Relaxed surfaces of CaO2H (R-3m)

Miller indices refer to the conventional cell with roughly a = 3.6 Å, c = 25.1 Å. A slab's termination, or an adsorbate's site, needn't be the most stable one. Unless it was free, the lattice is the bulk crystal's, which may come from another functional.

A (0001) slab (4 Ca, 4 H and 8 O atoms), relaxed in r2SCAN with the first 8 atoms held:
16
Lattice="3.6059 0 0 -1.8029 3.1228 0 0 0 31.3533" pbc="T T F"
O 0 2.082 12.175
Ca 0 0 13.258
O 1.803 1.041 14.4
H 1.803 1.041 15.363
H 0 2.082 15.99
O 0 2.082 16.953
Ca 0 0 18.095
O 1.803 1.041 19.178
H 0 0 7.524
O 0 0 8.482
Ca 1.803 1.041 9.614
O 0 2.082 10.699
O 1.803 1.041 20.655
Ca 0 2.082 21.739
O 0 0 22.871
H 0 0 23.83
